Relaxed point defects in CaHoAl6 (P-6m2)

Each is one defect in a periodic cell, named by the atoms that it adds and removes. Nearby atoms may have rearranged, and its site needn't be the most stable one. Unless it was free, the lattice is the bulk crystal's, which may come from another functional.

One interstitial H atom (Al12Ca2HHo2), relaxed in r2SCAN with the lattice free:
17
Lattice="3.2118 5.3402 0 3.2118 -5.3403 0 0 0 -9.3017" pbc="T T T"
Ca 3.205 -5.246 -9.253
Al 3.205 0.192 -9.3
H 3.205 -4.209 -6.974
Ho 3.205 -1.868 -6.974
Al 1.899 0.989 -6.974
Al 4.511 0.989 -6.974
Al 3.205 3.331 -6.974
Ca 3.205 -5.246 -4.694
Al 3.205 0.192 -4.647
Al 1.862 2.595 -4.631
Al 4.547 2.595 -4.631
Ho 3.205 -1.84 -2.323
Al 1.831 0.993 -2.323
Al 4.578 0.993 -2.323
Al 3.205 3.395 -2.323
Al 1.862 2.595 -0.015
Al 4.547 2.595 -0.015
